Relaxed crystal structures

BeFe2O4 (Pnma), relaxed in r2SCAN:
{"group": "Pnma", "cell": {"a": 9.838, "b": 5.756, "c": 4.617}, "sites": [["Fe", "4a", 0, 0, 0], ["Fe", "4c", 0.2779, 0.25, 0.9847], ["Be", "4c", 0.0942, 0.25, 0.4279], ["O", "4c", 0.0913, 0.25, 0.7683], ["O", "4c", 0.4372, 0.25, 0.2314], ["O", "8d", 0.1629, 0.0233, 0.2634]]}

NiFeBO4 (Pnma), relaxed in r2SCAN:
{"group": "Pnma", "cell": {"a": 9.726, "b": 5.732, "c": 4.487}, "sites": [["Ni", "4a", 0, 0, 0], ["Fe", "4c", 0.2787, 0.25, 0.9909], ["B", "4c", 0.0949, 0.25, 0.4292], ["O", "4c", 0.0977, 0.25, 0.7466], ["O", "4c", 0.4529, 0.25, 0.2043], ["O", "8d", 0.165, 0.0445, 0.2845]]}

MnFeBO4 (Pnma), relaxed in r2SCAN:
{"group": "Pnma", "cell": {"a": 9.839, "b": 5.864, "c": 4.573}, "sites": [["Mn", "4a", 0, 0, 0], ["Fe", "4c", 0.2827, 0.25, 0.9948], ["B", "4c", 0.1016, 0.25, 0.4316], ["O", "4c", 0.1029, 0.25, 0.7429], ["O", "4c", 0.4562, 0.25, 0.1941], ["O", "8d", 0.1687, 0.0484, 0.2901]]}

MnFeBO4 (Pnma), relaxed in HSE06:
{"group": "Pnma", "cell": {"a": 9.827, "b": 5.886, "c": 4.587}, "sites": [["Mn", "4a", 0, 0, 0], ["Fe", "4c", 0.2812, 0.25, 0.999], ["B", "4c", 0.1031, 0.25, 0.4368], ["O", "4c", 0.1078, 0.25, 0.7481], ["O", "4c", 0.4589, 0.25, 0.1792], ["O", "8d", 0.172, 0.051, 0.2948]]}

MnFeBO4 (Pnma), relaxed in r2SCAN:
{"group": "Pnma", "cell": {"a": 10.097, "b": 5.922, "c": 4.495}, "sites": [["Fe", "4a", 0, 0, 0], ["Mn", "4c", 0.2809, 0.25, 0.9777], ["B", "4c", 0.0916, 0.25, 0.4153], ["O", "4c", 0.0892, 0.25, 0.7341], ["O", "4c", 0.4504, 0.25, 0.2236], ["O", "8d", 0.1552, 0.0489, 0.2756]]}

CoFeBO4 (Pnma), relaxed in r2SCAN:
{"group": "Pnma", "cell": {"a": 9.761, "b": 5.733, "c": 4.534}, "sites": [["Co", "4a", 0, 0, 0], ["Fe", "4c", 0.279, 0.25, 0.9987], ["B", "4c", 0.0971, 0.25, 0.4336], ["O", "4c", 0.0979, 0.25, 0.7498], ["O", "4c", 0.4556, 0.25, 0.1989], ["O", "8d", 0.1674, 0.0454, 0.2934]]}

CrVBO4 (Pnma), relaxed in r2SCAN:
{"group": "Pnma", "cell": {"a": 9.776, "b": 5.662, "c": 4.564}, "sites": [["V", "4a", 0, 0, 0], ["Cr", "4c", 0.2746, 0.25, 0.9921], ["B", "4c", 0.0982, 0.25, 0.4313], ["O", "4c", 0.1047, 0.25, 0.7441], ["O", "4c", 0.4551, 0.25, 0.1839], ["O", "8d", 0.1675, 0.044, 0.2803]]}

LiBeRuO4 (Pnma), relaxed in r2SCAN:
{"group": "Pnma", "cell": {"a": 9.846, "b": 5.551, "c": 4.618}, "sites": [["Li", "4a", 0, 0, 0], ["Ru", "4c", 0.2644, 0.25, 1.0039], ["Be", "4c", 0.0845, 0.25, 0.4488], ["O", "4c", 0.1001, 0.25, 0.7836], ["O", "4c", 0.435, 0.25, 0.1893], ["O", "8d", 0.1707, 0.0268, 0.2777]]}

Fe2BO4 (Pnma), relaxed in r2SCAN:
{"group": "Pnma", "cell": {"a": 9.917, "b": 5.764, "c": 4.54}, "sites": [["Fe", "4a", 0, 0, 0], ["Fe", "4c", 0.2801, 0.25, 0.9856], ["B", "4c", 0.0975, 0.25, 0.4261], ["O", "4c", 0.0994, 0.25, 0.7409], ["O", "4c", 0.4558, 0.25, 0.2028], ["O", "8d", 0.1632, 0.0446, 0.2827]]}

RbFe(OH)F3 (Pnma), relaxed in r2SCAN:
{"group": "Pnma", "cell": {"a": 5.373, "b": 13.003, "c": 5.385}, "sites": [["Rb", "4a", 0, 0, 0], ["Fe", "4c", 0.0118, 0.25, 0.4866], ["O", "4c", 0.3417, 0.25, 0.3334], ["H", "4c", 0.4668, 0.25, 0.4661], ["F", "4c", 0.1848, 0.25, 0.8248], ["F", "8d", -0.0001, 0.1042, 0.5174]]}

CsFe(OH)F3 (Pnma), relaxed in r2SCAN:
{"group": "Pnma", "cell": {"a": 5.447, "b": 13.398, "c": 5.456}, "sites": [["Cs", "4a", 0, 0, 0], ["Fe", "4c", 0.0099, 0.25, 0.4863], ["O", "4c", 0.3376, 0.25, 0.3312], ["H", "4c", 0.4604, 0.25, 0.4624], ["F", "4c", 0.1859, 0.25, 0.8224], ["F", "8d", -0.0008, 0.1088, 0.5134]]}

KFe(OH)F3 (Pnma), relaxed in r2SCAN:
{"group": "Pnma", "cell": {"a": 5.445, "b": 12.728, "c": 5.285}, "sites": [["K", "4a", 0, 0, 0], ["Fe", "4c", 0.0835, 0.25, 0.4879], ["O", "4c", 0.4119, 0.25, 0.3345], ["H", "4c", 0.5359, 0.25, 0.4692], ["F", "4c", 0.2582, 0.25, 0.8281], ["F", "8d", 0.0751, 0.1011, 0.524]]}

CsTcO(OH)F2 (Pnma), relaxed in r2SCAN:
{"group": "Pnma", "cell": {"a": 5.414, "b": 13.66, "c": 5.394}, "sites": [["Cs", "4a", 0, 0, 0], ["Tc", "4c", -0.0044, 0.25, 0.5163], ["O", "4c", 0.3328, 0.25, 0.3293], ["H", "4c", 0.464, 0.25, 0.457], ["O", "4c", 0.1836, 0.25, 0.8193], ["F", "8d", -0.0006, 0.1047, 0.504]]}

CsTcO(OH)F2 (Pnma), relaxed in HSE06:
{"group": "Pnma", "cell": {"a": 5.403, "b": 13.864, "c": 5.385}, "sites": [["Cs", "4a", 0, 0, 0], ["Tc", "4c", -0.004, 0.25, 0.5166], ["O", "4c", 0.3319, 0.25, 0.3286], ["H", "4c", 0.4631, 0.25, 0.4561], ["O", "4c", 0.1824, 0.25, 0.8205], ["F", "8d", -0.0006, 0.1075, 0.5051]]}

CsTcO(OH)F2 (P21/m), relaxed in r2SCAN:
{"group": "P2_1/m", "cell": {"a": 10.66, "b": 5.8, "c": 7.756, "beta": 110.1}, "sites": [["Cs", "2e", 0.0888, 0.25, 0.3757], ["Cs", "2e", 0.6008, 0.25, 0.3856], ["Tc", "4f", 0.2502, 0.0356, -0.0015], ["O", "2e", 0.3897, 0.25, -0.0042], ["O", "2e", 0.1081, 0.25, -0.0085], ["O", "2e", 0.6339, 0.25, -0.0032], ["O", "2e", 0.8642, 0.25, -0.0019], ["H", "2e", 0.5373, 0.25, -0.0214], ["H", "2e", 0.95, 0.25, -0.0245], ["F", "4f", 0.3167, 0.0233, 0.2693], ["F", "4f", 0.1837, 0.0095, 0.7282]]}

CsTcO(OH)F2 (Pbcm), relaxed in r2SCAN:
{"group": "Pbcm", "cell": {"a": 5.394, "b": 5.415, "c": 13.66}, "sites": [["Cs", "4c", 0.7514, 0.25, 0], ["Tc", "4d", 0.2664, 0.2457, 0.25], ["O", "4d", 0.0792, 0.5829, 0.25], ["H", "4d", 0.2069, 0.7141, 0.25], ["O", "4d", 0.5693, 0.4336, 0.25], ["F", "8e", 0.2544, 0.2495, 0.1047]]}
